Relaxed structures from a DFT study of Ga2O3 (C2/m); β-gallia-type structure, axes b < c < a, β = 104°, in biaxial tension in (001)

They can include metastable forms, forms that only their symmetry keeps from distorting, and reference structures, such as a clean host or a free molecule. Many lattices were held, and may come from another functional.

The crystal (Ga2O3), relaxed in r2SCAN with its biaxial tensile strain held at 0.8% and its other strains free:
{"group": "C2/m", "cell": {"a": 12.372, "b": 3.069, "c": 5.791, "beta": 103.92}, "sites": [["Ga", "4i", 0.0889, 0, 0.7924], ["Ga", "4i", 0.1587, 0.5, 0.3137], ["O", "4i", 0.0033, 0.5, 0.7424], ["O", "4i", 0.1627, 0, 0.1084], ["O", "4i", 0.1738, 0, 0.5643]]}

The crystal (Ga2O3), relaxed in r2SCAN with its biaxial tensile strain held at 2% and its other strains free:
{"group": "C2/m", "cell": {"a": 12.519, "b": 3.106, "c": 5.76, "beta": 104.13}, "sites": [["Ga", "4i", 0.0872, 0, 0.2899], ["Ga", "4i", 0.1586, 0.5, 0.8135], ["O", "4i", 0.0031, 0.5, 0.2411], ["O", "4i", 0.1604, 0, 0.6084], ["O", "4i", 0.1745, 0, 0.0661]]}

The crystal (Ga2O3), relaxed in r2SCAN with its biaxial tensile strain held at 4% and its other strains free:
{"group": "C2/m", "cell": {"a": 12.764, "b": 3.167, "c": 5.713, "beta": 104.57}, "sites": [["Ga", "4i", 0.0847, 0, 0.2865], ["Ga", "4i", 0.1581, 0.5, 0.8136], ["O", "4i", 0.003, 0.5, 0.2397], ["O", "4i", 0.1568, 0, 0.6092], ["O", "4i", 0.1754, 0, 0.0694]]}

The crystal (Ga2O3), relaxed in r2SCAN with its biaxial tensile strain held at 6% and its other strains free:
{"group": "C2/m", "cell": {"a": 13.01, "b": 3.228, "c": 5.676, "beta": 105.12}, "sites": [["Ga", "4i", 0.0831, 0, 0.7843], ["Ga", "4i", 0.1568, 0.5, 0.3146], ["O", "4i", 0.0035, 0.5, 0.739], ["O", "4i", 0.1533, 0, 0.1114], ["O", "4i", 0.176, 0, 0.5731]]}

The crystal (Ga2O3), relaxed in r2SCAN with its biaxial tensile strain held at 8% and its other strains free:
{"group": "C2/m", "cell": {"a": 13.255, "b": 3.289, "c": 5.65, "beta": 105.78}, "sites": [["Ga", "4i", 0.0821, 0, 0.7828], ["Ga", "4i", 0.155, 0.5, 0.3155], ["O", "4i", 0.0044, 0.5, 0.7391], ["O", "4i", 0.1501, 0, 0.1143], ["O", "4i", 0.1763, 0, 0.5768]]}

The crystal (Ga2O3), relaxed in r2SCAN with its biaxial tensile strain held at 12% and its other strains free:
{"group": "C2/m", "cell": {"a": 13.746, "b": 3.41, "c": 5.671, "beta": 107.51}, "sites": [["Ga", "4i", 0.0837, 0, 0.2942], ["Ga", "4i", 0.1351, 0.5, 0.827], ["O", "4i", 0.0124, 0.5, 0.2483], ["O", "4i", 0.1421, 0, 0.6312], ["O", "4i", 0.1614, 0, 0.0738]]}

The crystal (Ga2O3), relaxed in r2SCAN with its biaxial tensile strain held at 11% and its other strains free:
{"group": "C2/m", "cell": {"a": 13.623, "b": 3.38, "c": 5.647, "beta": 107.17}, "sites": [["Ga", "4i", 0.0826, 0, 0.786], ["Ga", "4i", 0.144, 0.5, 0.3212], ["O", "4i", 0.0082, 0.5, 0.7423], ["O", "4i", 0.1443, 0, 0.1231], ["O", "4i", 0.17, 0, 0.5776]]}

The crystal (Ga2O3), relaxed in r2SCAN with its biaxial tensile strain held at 10% and its other strains free:
{"group": "C2/m", "cell": {"a": 13.501, "b": 3.349, "c": 5.636, "beta": 106.58}, "sites": [["Ga", "4i", 0.082, 0, 0.2834], ["Ga", "4i", 0.1503, 0.5, 0.8186], ["O", "4i", 0.006, 0.5, 0.2402], ["O", "4i", 0.1466, 0, 0.619], ["O", "4i", 0.1744, 0, 0.0791]]}

The crystal (Ga2O3), relaxed in PBEsol with its biaxial tensile strain held at 0.8% and its other strains free:
{"group": "C2/m", "cell": {"a": 12.389, "b": 3.076, "c": 5.79, "beta": 103.82}, "sites": [["Ga", "4i", 0.0888, 0, 0.7928], ["Ga", "4i", 0.1588, 0.5, 0.3137], ["O", "4i", 0.0032, 0.5, 0.7426], ["O", "4i", 0.1636, 0, 0.1087], ["O", "4i", 0.1737, 0, 0.5637]]}

The crystal (Ga2O3), relaxed in PBEsol with its biaxial tensile strain held at 2% and its other strains free:
{"group": "C2/m", "cell": {"a": 12.537, "b": 3.113, "c": 5.755, "beta": 104.04}, "sites": [["Ga", "4i", 0.0868, 0, 0.7899], ["Ga", "4i", 0.1587, 0.5, 0.3131], ["O", "4i", 0.0028, 0.5, 0.7409], ["O", "4i", 0.1611, 0, 0.1084], ["O", "4i", 0.1744, 0, 0.5656]]}

The crystal (Ga2O3), relaxed in PBEsol with its biaxial tensile strain held at 4% and its other strains free:
{"group": "C2/m", "cell": {"a": 12.783, "b": 3.174, "c": 5.708, "beta": 104.48}, "sites": [["Ga", "4i", 0.0842, 0, 0.2863], ["Ga", "4i", 0.1581, 0.5, 0.8133], ["O", "4i", 0.0028, 0.5, 0.2393], ["O", "4i", 0.1571, 0, 0.6092], ["O", "4i", 0.1754, 0, 0.0691]]}

The crystal (Ga2O3), relaxed in PBEsol with its biaxial tensile strain held at 6% and its other strains free:
{"group": "C2/m", "cell": {"a": 13.029, "b": 3.235, "c": 5.672, "beta": 105.07}, "sites": [["Ga", "4i", 0.0827, 0, 0.7837], ["Ga", "4i", 0.1568, 0.5, 0.3143], ["O", "4i", 0.0033, 0.5, 0.7387], ["O", "4i", 0.1535, 0, 0.1114], ["O", "4i", 0.1761, 0, 0.5726]]}

The crystal (Ga2O3), relaxed in PBEsol with its biaxial tensile strain held at 8% and its other strains free:
{"group": "C2/m", "cell": {"a": 13.274, "b": 3.296, "c": 5.648, "beta": 105.79}, "sites": [["Ga", "4i", 0.0819, 0, 0.7824], ["Ga", "4i", 0.1549, 0.5, 0.3161], ["O", "4i", 0.0044, 0.5, 0.739], ["O", "4i", 0.1502, 0, 0.1147], ["O", "4i", 0.1764, 0, 0.5764]]}

The crystal (Ga2O3), relaxed in PBEsol with its biaxial tensile strain held at 10% and its other strains free:
{"group": "C2/m", "cell": {"a": 13.52, "b": 3.357, "c": 5.63, "beta": 106.63}, "sites": [["Ga", "4i", 0.0813, 0, 0.7817], ["Ga", "4i", 0.1512, 0.5, 0.3176], ["O", "4i", 0.0056, 0.5, 0.7396], ["O", "4i", 0.1467, 0, 0.1182], ["O", "4i", 0.1754, 0, 0.5795]]}

The crystal (Ga2O3), relaxed in PBEsol with its biaxial tensile strain held at 12% and its other strains free:
{"group": "C2/m", "cell": {"a": 13.766, "b": 3.418, "c": 5.663, "beta": 107.59}, "sites": [["Ga", "4i", 0.0831, 0, 0.7909], ["Ga", "4i", 0.1365, 0.5, 0.3244], ["O", "4i", 0.0117, 0.5, 0.7469], ["O", "4i", 0.1423, 0, 0.1296], ["O", "4i", 0.1635, 0, 0.5747]]}

The crystal (Ga2O3), relaxed in PBEsol with its biaxial tensile strain held at 11% and its other strains free:
{"group": "C2/m", "cell": {"a": 13.643, "b": 3.387, "c": 5.637, "beta": 107.17}, "sites": [["Ga", "4i", 0.0821, 0, 0.7841], ["Ga", "4i", 0.1451, 0.5, 0.3202], ["O", "4i", 0.0076, 0.5, 0.7417], ["O", "4i", 0.1445, 0, 0.1226], ["O", "4i", 0.1715, 0, 0.5786]]}

The crystal (Ga2O3), relaxed in PBEsol with its biaxial tensile strain held at 11.5% and its other strains free:
{"group": "C2/m", "cell": {"a": 13.705, "b": 3.402, "c": 5.647, "beta": 107.37}, "sites": [["Ga", "4i", 0.0825, 0, 0.7873], ["Ga", "4i", 0.141, 0.5, 0.3227], ["O", "4i", 0.0094, 0.5, 0.7438], ["O", "4i", 0.1435, 0, 0.1259], ["O", "4i", 0.1678, 0, 0.5769]]}

The crystal (Ga2O3), relaxed in PBEsol with its biaxial tensile strain held at 10.53% and its other strains free:
{"group": "C2/m", "cell": {"a": 13.585, "b": 3.373, "c": 5.632, "beta": 106.88}, "sites": [["Ga", "4i", 0.0817, 0, 0.7831], ["Ga", "4i", 0.1482, 0.5, 0.3193], ["O", "4i", 0.0067, 0.5, 0.7408], ["O", "4i", 0.1456, 0, 0.1206], ["O", "4i", 0.1734, 0, 0.5789]]}

The crystal (Ga2O3), relaxed in RPBE with the lattice free:
{"group": "C2/m", "cell": {"a": 12.606, "b": 3.111, "c": 5.931, "beta": 103.67}, "sites": [["Ga", "4i", 0.0895, 0, 0.7947], ["Ga", "4i", 0.1583, 0.5, 0.3143], ["O", "4i", 0.0042, 0.5, 0.743], ["O", "4i", 0.1625, 0, 0.1092], ["O", "4i", 0.174, 0, 0.5654]]}

The crystal (Ga2O3), relaxed in RPBE with its biaxial tensile strain held at 0.8% and its other strains free:
{"group": "C2/m", "cell": {"a": 12.707, "b": 3.136, "c": 5.909, "beta": 103.79}, "sites": [["Ga", "4i", 0.0882, 0, 0.7929], ["Ga", "4i", 0.1582, 0.5, 0.3139], ["O", "4i", 0.004, 0.5, 0.742], ["O", "4i", 0.1609, 0, 0.109], ["O", "4i", 0.1744, 0, 0.5664]]}

The crystal (Ga2O3), relaxed in RPBE with its biaxial tensile strain held at 2% and its other strains free:
{"group": "C2/m", "cell": {"a": 12.858, "b": 3.173, "c": 5.879, "beta": 104.01}, "sites": [["Ga", "4i", 0.0866, 0, 0.7905], ["Ga", "4i", 0.1579, 0.5, 0.3136], ["O", "4i", 0.0039, 0.5, 0.741], ["O", "4i", 0.1588, 0, 0.109], ["O", "4i", 0.1749, 0, 0.568]]}

The crystal (Ga2O3), relaxed in RPBE with its biaxial tensile strain held at 4% and its other strains free:
{"group": "C2/m", "cell": {"a": 13.11, "b": 3.235, "c": 5.84, "beta": 104.44}, "sites": [["Ga", "4i", 0.0848, 0, 0.7878], ["Ga", "4i", 0.1569, 0.5, 0.3139], ["O", "4i", 0.0044, 0.5, 0.7403], ["O", "4i", 0.1555, 0, 0.1103], ["O", "4i", 0.1755, 0, 0.5707]]}

The crystal (Ga2O3), relaxed in RPBE with its biaxial tensile strain held at 6% and its other strains free:
{"group": "C2/m", "cell": {"a": 13.362, "b": 3.297, "c": 5.81, "beta": 104.95}, "sites": [["Ga", "4i", 0.0837, 0, 0.7864], ["Ga", "4i", 0.1552, 0.5, 0.3151], ["O", "4i", 0.0054, 0.5, 0.7403], ["O", "4i", 0.1524, 0, 0.1129], ["O", "4i", 0.1756, 0, 0.5736]]}

The crystal (Ga2O3), relaxed in RPBE with its biaxial tensile strain held at 8% and its other strains free:
{"group": "C2/m", "cell": {"a": 13.614, "b": 3.36, "c": 5.79, "beta": 105.56}, "sites": [["Ga", "4i", 0.0832, 0, 0.7861], ["Ga", "4i", 0.1511, 0.5, 0.3174], ["O", "4i", 0.0069, 0.5, 0.7412], ["O", "4i", 0.149, 0, 0.1163], ["O", "4i", 0.1743, 0, 0.5753]]}

The crystal (Ga2O3), relaxed in RPBE with its biaxial tensile strain held at 10% and its other strains free:
{"group": "C2/m", "cell": {"a": 13.867, "b": 3.422, "c": 5.809, "beta": 105.64}, "sites": [["Ga", "4i", 0.0846, 0, 0.7928], ["Ga", "4i", 0.1357, 0.5, 0.3217], ["O", "4i", 0.0123, 0.5, 0.7483], ["O", "4i", 0.1447, 0, 0.1232], ["O", "4i", 0.1619, 0, 0.5662]]}

The crystal (Ga2O3), relaxed in RPBE with its biaxial tensile strain held at 9% and its other strains free:
{"group": "C2/m", "cell": {"a": 13.741, "b": 3.391, "c": 5.794, "beta": 105.76}, "sites": [["Ga", "4i", 0.0841, 0, 0.7887], ["Ga", "4i", 0.1438, 0.5, 0.3199], ["O", "4i", 0.0091, 0.5, 0.7439], ["O", "4i", 0.147, 0, 0.1198], ["O", "4i", 0.1691, 0, 0.5718]]}

The crystal (Ga2O3), relaxed in RPBE with its biaxial tensile strain held at 8.43% and its other strains free:
{"group": "C2/m", "cell": {"a": 13.669, "b": 3.373, "c": 5.789, "beta": 105.64}, "sites": [["Ga", "4i", 0.0835, 0, 0.7866], ["Ga", "4i", 0.1483, 0.5, 0.3181], ["O", "4i", 0.0077, 0.5, 0.7423], ["O", "4i", 0.1483, 0, 0.1175], ["O", "4i", 0.1724, 0, 0.5739]]}
